Relaxed structures: amorphous Ge24Sb20Te56

A learned potential made each cell by melting and quenching, and DFT then relaxed it at 0 K.

A cell of the glass, with its volume free (Ge24Sb20Te56), relaxed in r2SCAN+rVV10:
100
Lattice="14.8365 0 0 0 14.8365 0 0 0 14.8365" pbc="T T T"
Ge 6.972 6.737 0.074
Te 0.632 11.007 0.426
Te 0.66 3.62 0.634
Te 9.323 8.427 0.664
Ge 5.085 9.954 1.081
Te 3.549 1.65 1.23
Te 8.611 4.759 1.225
Te 14.703 14.605 1.339
Ge 3.452 6.186 1.487
Te 11.4 11.814 1.467
Te 11.177 1.782 1.653
Sb 6.546 2.877 1.759
Te 7.014 11.587 1.775
Ge 2.749 10.714 1.928
Sb 5.049 13.984 1.943
Te 13.039 6.511 2.176
Ge 13.611 10.157 2.242
Te 5.683 7.641 2.334
Ge 14.065 4.006 2.965
Ge 12.281 13.882 3.035
Sb 8.392 1.023 3.088
Te 1.84 8.658 3.31
Ge 10.147 4.814 3.596
Te 3.048 12.714 3.593
Sb 9.872 10.952 3.832
Ge 3.052 2.768 4.124
Te 5.368 4.247 4.259
Te 1.433 4.996 4.257
Te 14.129 11.996 4.319
Te 8.852 7.004 4.639
Te 6.184 14.627 4.562
Te 10.133 13.575 4.88
Te 5.535 10.365 5.093
Te 0.087 1.264 5.163
Te 8.998 2.868 5.153
Ge 12.086 10.74 5.376
Sb 12.111 1.763 5.537
Ge 3.192 9.185 5.466
Te 12.611 4.595 5.71
Te 12.85 8.275 5.886
Sb 6.152 2.255 6.334
Te 3.991 6.884 6.41
Ge 0.409 3.711 6.485
Ge 10.392 7.714 6.629
Sb 6.575 8.361 6.83
Te 3.277 2.419 6.968
Te 9.14 10.018 7.091
Te 1.741 10.559 7.183
Ge 1.469 0.237 7.479
Sb 4.326 12.404 7.598
Ge 11.732 11.693 7.731
Te 13.795 13.436 7.72
Te 0.779 6.566 8.124
Te 6.566 14.365 8.135
Te 11.144 1.891 8.234
Te 6.558 4.71 8.157
Sb 12.379 4.44 8.759
Ge 2.788 8.462 8.82
Te 10.238 6.322 8.865
Sb 3.738 4.764 8.991
Te 5.36 10.111 9.067
Te 0.369 1.915 9.275
Te 12.695 9.705 9.306
Te 10.339 13.093 9.494
Ge 0.112 11.303 9.673
Ge 8.006 11.423 9.703
Te 3.006 13.614 9.875
Sb 13.004 0.075 10.034
Ge 5.416 -0.001 10.508
Ge 6.865 3.427 10.485
Te 8.514 1.396 10.638
Te 4.829 6.94 10.701
Sb 14.522 7.089 10.655
Te 4.368 2.637 10.952
Te 1.438 9.29 11.168
Te 8.973 9.345 11.196
Sb 11.6 11.05 11.624
Te 12.135 3.606 11.699
Te 1.206 4.913 11.837
Sb 4.368 11.301 11.772
Te 14.111 12.679 11.852
Te 6.817 12.769 11.902
Te 8.134 5.135 12.024
Ge 9.687 3.009 12.407
Te 1.148 1.063 12.459
Ge 3.397 6.12 12.717
Te 11.229 14.445 13.14
Sb 10.746 7.304 13.305
Te 12.908 9.082 13.426
Sb 5.787 9.217 13.432
Sb 8.315 10.641 13.825
Sb 13.543 1.469 14.191
Te 3.732 12.872 14.235
Ge 9.732 1.359 14.32
Te 2.687 8.005 14.348
Te 4.847 4.673 14.355
Te 7.209 0.78 14.504
Sb 14.604 6.116 14.484
Ge 2 14.833 14.646
Sb 11.956 5.092 14.694

A cell of the glass, with its volume free (Ge24Sb20Te56), relaxed in r2SCAN+rVV10:
100
Lattice="14.9273 0 0 0 14.9273 0 0 0 14.9273" pbc="T T T"
Te 10.882 3.127 0.313
Ge 4.567 5.758 0.554
Sb 0.165 1.39 0.81
Te 0.842 6.483 0.823
Sb 11.139 13.304 0.767
Te 6.806 4.266 1.135
Ge 8.38 1.405 1.23
Sb 9.558 5.699 1.256
Te 6.122 11.322 1.672
Te 2.447 2.891 1.792
Te 11.839 7.793 1.944
Ge 1.042 12.044 1.864
Te 2.956 13.754 2.163
Te 7.65 7.836 2.388
Te 13.634 13.118 2.619
Te 5.958 0.626 2.735
Te 13.753 4.27 2.679
Te 1.934 9.759 2.714
Te 9.941 11.244 2.804
Te 3.864 6.503 3.044
Te 9.96 0.474 3.316
Ge 4.601 9.927 3.533
Ge 6.457 13.083 3.559
Sb 6.445 5.664 3.833
Ge 12.494 10.796 3.792
Ge 1.289 4.138 3.931
Te 10.136 4.481 4.134
Ge 12.381 6.193 4.146
Ge 8.864 13.191 4.222
Te 0.505 1.563 4.533
Sb 12.368 2.694 4.598
Sb 7.941 9.497 4.678
Sb 7.185 1.915 5.079
Ge 2.68 14.905 5.104
Te 14.824 7.988 5.185
Te 4.627 12.16 5.268
Ge 13.485 14.303 5.35
Te 10.512 8.403 5.477
Te 4.573 3.02 5.558
Te 0.827 12.851 5.606
Ge 2.608 8.041 5.719
Te 12.164 12.03 6.206
Te 6.486 7.569 6.257
Sb 9.598 13.528 6.774
Ge 8.98 6.32 6.88
Te 13.048 4.315 6.967
Te 6.833 14.805 6.966
Ge 14.723 6.403 7.24
Sb 0.611 2.482 7.505
Te 2.565 10.184 7.532
Ge 5.271 10.538 7.539
Te 2.396 5.896 7.552
Sb 5.412 4.72 7.696
Te 2.879 0.53 7.866
Te 8.221 3.648 7.981
Ge 10.655 9.339 7.995
Te 8.663 11.129 8.011
Te 13.695 0.351 8.23
Sb 13.368 9.827 8.316
Sb 1.005 13.381 8.48
Ge 10.819 2.069 8.896
Te 9.657 7.302 9.261
Te 5.374 12.645 9.272
Te 13.98 7.323 9.583
Ge 2.55 8.303 9.711
Te 5.333 8.045 9.773
Sb 6.993 1.932 10.039
Te 4.5 3.388 9.998
Te 0.761 3.786 10.062
Te 9.764 14.84 10.187
Te 13.301 11.551 10.509
Te 11.556 3.709 10.898
Sb 4.252 0.298 11.43
Sb 14.297 1.725 11.354
Te 2.446 10.679 11.35
Te 1.37 14.563 11.418
Te 8.828 10.385 11.532
Sb 5.311 10.941 11.517
Te 2.152 6.392 11.961
Sb 5.012 6.381 12.043
Ge 10.987 12.083 11.952
Te 7.536 3.363 12.465
Ge 10.299 0.411 12.699
Ge 10.025 2.819 12.82
Te 13.796 8.458 12.873
Te 5.048 13.241 13.279
Te 9.861 6.953 13.486
Te 12.674 14.587 13.521
Te 14.733 3.3 13.691
Te 4.104 1.868 13.8
Ge 1.383 8.217 13.771
Ge 2.728 10.409 14.067
Sb 9.022 9.569 14.192
Te 5.21 8.12 14.293
Te 0.422 11.932 14.26
Te 8.593 14.104 14.311
Ge 2.421 4.476 14.372
Te 11.665 10.784 14.365
Sb 2.196 14.619 14.46
Sb 12.975 6.4 14.604

A cell of the glass, with its volume free (Ge24Sb20Te56), relaxed in r2SCAN+rVV10:
100
Lattice="14.9216 0 0 0 14.9216 0 0 0 14.9216" pbc="T T T"
Te 14.08 2.156 0.219
Sb 5.813 6.575 0.254
Te 9.118 10.662 0.401
Sb 1.303 9.485 0.604
Te 9.422 2.763 0.792
Te 5.178 3.29 0.946
Sb 4.236 12.234 1.155
Te 3.16 14.83 1.184
Te 11.601 14.024 1.279
Sb 1.508 5.546 1.597
Ge 8.773 13.351 1.914
Ge 5.609 0.822 1.987
Ge 4.019 6.488 2.24
Te 0.287 11.926 2.348
Te 8.342 6.863 2.391
Sb 7.328 9.68 2.379
Te 11.644 9.824 2.535
Sb 11.154 1.472 2.784
Ge 7.607 2.889 2.851
Te 0.376 7.628 3.044
Te 6.235 12.635 3.137
Te 4.142 8.853 3.397
Te 12.234 4.778 3.582
Sb 0.366 0.45 3.682
Sb 12.433 12.289 3.791
Te 8.689 0.574 3.888
Ge 9.502 9.837 4.05
Te 4.7 5.048 4.287
Te 1.229 3.122 4.492
Sb 12.547 7.482 4.609
Ge 3.21 11.893 4.595
Sb 7.146 6.531 4.913
Te 8.669 4.115 5.078
Te 9.594 12.277 5.162
Te 12.9 0.293 5.268
Te 5.216 1.318 5.287
Sb 2.847 7.517 5.515
Te 1.77 13.979 5.716
Sb 13.592 3.789 5.847
Te 1.549 10.138 5.938
Te 9.946 8.079 5.979
Te 13.278 10.706 6.287
Ge 7.444 2.023 6.635
Sb 6.6 10.004 6.566
Sb 2.826 1.801 6.87
Te 13.92 6.402 6.944
Te 4.829 12.245 6.857
Ge 14.095 13.487 7.347
Ge 9.639 0.151 7.365
Sb 10.732 11.056 7.526
Te 4.899 7.997 7.571
Te 10.96 2.492 7.868
Te 2.933 4.589 8.133
Te 6.553 4.101 8.249
Te 0.007 1.185 8.509
Sb 3.186 10.458 8.516
Te 11.568 13.547 8.691
Ge 7.704 10.978 8.959
Te 4.15 0.382 9.169
Sb 9.223 4.27 9.331
Ge 0.563 5.378 9.284
Te 7.726 14.914 9.313
Te 0.995 12.294 9.515
Te 8.73 8.568 9.687
Ge 1.722 14.756 9.994
Te 12.782 10.46 10.169
Te 1.465 7.869 10.293
Sb 4.591 3.286 10.374
Ge 13.125 2.283 10.467
Te 5.392 11.098 10.515
Sb 9.055 1.831 10.924
Te 12.635 6.54 11.015
Te 4.902 6.25 11.095
Ge 10.463 9.809 11.275
Te 0.578 3.507 11.432
Ge 7.507 5.358 11.461
Ge 14.168 8.652 11.472
Te 9.488 12.176 11.837
Te 13.012 14.777 11.889
Ge 6.451 9.011 12.027
Te 2.26 0.126 12.548
Te 6.904 2.886 12.47
Te 11.317 3.644 12.486
Ge 10.825 7.728 12.696
Ge 7.538 10.985 13.24
Sb 13.753 4.879 13.251
Ge 3.901 5.761 13.497
Te 1.915 11.5 13.505
Te 8.57 6.671 13.552
Ge 14.848 0.07 13.732
Te 3.246 3.248 13.736
Te 5.826 13.026 13.727
Te 1.511 6.886 13.899
Ge 11.626 1.337 13.997
Ge 13.949 9.268 14.019
Te 12.647 11.541 13.963
Te 4.899 9.134 14.369
Ge 14.861 12.691 14.755
Te 7.627 0.038 14.861
Te 12.198 7.502 14.911

A cell of the glass, with its volume free (Ge24Sb20Te56), relaxed in r2SCAN+rVV10:
100
Lattice="14.878 0 0 0 14.878 0 0 0 14.878" pbc="T T T"
Te 3.454 11.147 0.071
Sb 1.339 2.179 0.216
Te 9.365 4.056 0.235
Te 0.408 8.368 0.286
Sb 5.491 3.036 0.586
Te 13.598 4.51 0.725
Te 10.99 7.776 0.867
Sb 7.362 8.072 1.267
Ge 13.405 7.042 1.531
Te 0.254 11.759 1.66
Te 7.71 1.456 1.952
Sb 2.706 13.266 2.149
Ge 3.73 9.464 2.217
Ge 11.11 4.377 2.297
Te 1.958 5.689 2.273
Sb 6.541 13.779 2.311
Te 3.718 1.886 2.441
Te 9.079 12.47 2.392
Te 11.45 1.638 2.561
Sb 13.336 13.87 2.58
Te 6.261 5.653 2.806
Te 6.21 9.97 3.014
Te 12.193 10.351 3.762
Te 0.728 0.161 3.851
Sb 3.912 6.938 3.883
Sb 1.749 3.587 4.147
Sb 13.098 7.322 4.264
Te 3.252 11.364 4.307
Ge 6.778 2.333 4.38
Te 9.392 7.92 4.502
Sb 0.31 11.032 4.501
Sb 10.057 13.965 4.529
Te 9.178 3.743 4.699
Te 0.777 8.28 4.973
Te 13.805 4.573 5.058
Sb 7.639 5.958 5.579
Te 7.664 0.089 5.661
Te 3.641 4.786 5.83
Te 3.95 0.696 6.148
Ge 11.981 10.767 6.323
Te 12.106 1.282 6.516
Sb 8.121 9.444 6.494
Ge 1.461 0.207 6.67
Te 9.605 11.873 6.735
Te 4.273 8.307 6.99
Ge 10.652 3.58 7.114
Te 5.833 12.178 7.338
Te 13.719 12.375 7.349
Ge 14.664 5.221 7.61
Te 12.139 8.543 7.706
Te 1.066 2.745 8.02
Te 6.307 3.262 8.066
Ge 11.573 13.946 8.245
Te 9.229 6.099 8.276
Ge 8.778 2.515 8.582
Sb 2.42 6.86 8.629
Ge 4.514 14.384 8.608
Ge 13.487 2.056 8.659
Ge 4.747 10.212 8.703
Ge 9.567 8.751 8.762
Te 2.023 13.325 9.023
Te 0.96 9.255 9.115
Te 12.566 4.421 9.331
Sb 6.452 5.841 9.277
Te 8.71 14.861 9.413
Ge 7.4 11.993 9.668
Ge 13.148 10.236 9.867
Te 6.786 9.285 10.152
Te 13.054 0.079 10.276
Ge 3.244 11.38 10.313
Te 10.695 11.749 10.745
Te 3.957 6.716 11.034
Te 9.377 3.42 11.105
Te 5.314 12.796 11.278
Te 5.212 1.884 11.397
Sb 2.487 4.01 11.401
Te 0.535 6.096 11.625
Ge 1.981 9.614 11.615
Te 12.53 8.194 11.705
Sb 7.043 4.874 11.967
Sb 8.162 0.953 12.055
Te 0.153 11.528 12.24
Te 0.214 2.158 12.296
Sb 13.31 4.385 12.563
Te 8.626 7.194 12.572
Ge 10.256 9.806 12.614
Ge 12.178 13.175 12.749
Sb 5.43 9.964 13.03
Ge 13.726 9.696 13.517
Ge 10.736 5.969 13.738
Ge 4.903 0.96 13.825
Te 10.117 14.529 13.914
Te 2.529 14.745 13.971
Te 3.018 4.377 14.155
Te 7.882 10.668 14.205
Te 6.422 13.68 14.308
Te 11.784 11.138 14.594
Ge 11.669 1.763 14.71
Te 5.011 7.587 14.663
Te 13.846 14.777 14.845

A cell of the glass, with its volume free (Ge24Sb20Te56), relaxed in r2SCAN+rVV10:
100
Lattice="14.9307 0 0 0 14.9307 0 0 0 14.9307" pbc="T T T"
Te 2.049 5.758 0.097
Te 7.982 7.943 0.206
Te 14.306 3.902 0.482
Ge 13.792 8.002 0.69
Ge 8.159 14.894 0.773
Te 13.98 13.611 0.855
Te 11.696 9.682 1.039
Sb 3.73 14.156 0.998
Ge 3.673 3.27 1.092
Sb 9.831 4.874 1.294
Ge 5.796 7.071 1.35
Ge 5.84 4.621 1.479
Te 1.096 9.411 1.518
Te 9.242 12.424 1.524
Sb 11.449 2.349 1.562
Te 5.319 11.497 2.006
Sb 0.333 1.927 2.261
Te 5.4 1.223 2.384
Ge 12.946 11.697 2.364
Sb 13.783 5.988 2.519
Ge 1.622 6.352 2.816
Te 9.188 1.364 2.939
Sb 7.64 9.964 2.966
Te 2.155 13.608 3.372
Te 2.242 3.704 3.513
Te 7.246 4.405 3.639
Te 5.386 8.153 3.674
Sb 0.088 10.694 3.821
Te 9.625 7.634 3.886
Te 12.388 3.421 4.15
Ge 4.068 12.008 4.206
Sb 9.18 13.524 4.152
Te 11.939 12.93 4.501
Te 13.58 8.394 4.692
Sb 4.285 0.928 4.968
Ge 6.992 6.543 5.256
Ge 10.71 9.714 5.315
Te 8.202 10.943 5.598
Te 5.653 13.51 5.701
Te 0.499 0.955 5.821
Sb 12.619 1.026 5.761
Ge 0.594 6.759 5.792
Te 3.025 10.198 5.789
Ge 10.949 6.264 5.991
Te 4.182 5.824 6.088
Te 6.573 2.357 6.184
Te 13.636 5.138 7.005
Te 9.033 4.669 7.136
Ge 2.24 12.375 7.284
Te 9.484 14.907 7.271
Te 14.425 12.029 7.544
Ge 4.345 3.549 7.594
Te 10.723 8.319 7.805
Te 6.731 8.374 7.985
Te 0.73 8.202 8.157
Ge 9.746 12.35 8.206
Sb 6.895 0.434 8.315
Sb 0.296 14.651 8.364
Ge 4.437 6.962 8.474
Te 13.183 1.774 8.574
Ge 7.865 6.168 8.933
Te 1.788 4.44 8.989
Sb 12.881 6.666 9.242
Te 7.273 12.27 9.439
Te 2.996 11.03 9.568
Te 3.864 0.954 9.658
Te 5.666 4.841 9.657
Te 11.224 4.246 10.002
Ge 2.287 6.937 9.963
Ge 0.219 10.521 10.105
Te 11.311 13.103 10.434
Ge 11.408 1.019 10.48
Sb 8.167 9.626 10.51
Te 7.882 1.833 10.657
Sb 2.185 2.702 11.232
Te 9.026 6.711 11.277
Te 0.053 12.939 11.575
Sb 2.968 13.164 11.565
Ge 5.543 1.321 11.734
Te 12.383 9.299 11.681
Te 5.69 9.342 11.814
Sb 8.687 13.587 11.796
Te 14.539 5.49 11.913
Te 13.635 1.288 12.072
Te 1.38 8.963 12.369
Sb 12.211 3.991 12.676
Te 4.438 3.419 12.9
Sb 6.525 6.871 12.877
Ge 14.075 7.817 13.084
Te 8.903 10.979 13.147
Te 5.817 14.119 13.215
Ge 12.45 13.964 13.425
Ge 11.615 11.165 13.545
Te 10.154 0.521 13.89
Sb 0.278 11.221 13.985
Te 3.048 11.72 14.021
Te 11.163 6.359 14.186
Te 3.944 7.864 14.647
Te 7.696 3.765 14.651
Te 1.679 0.989 14.86
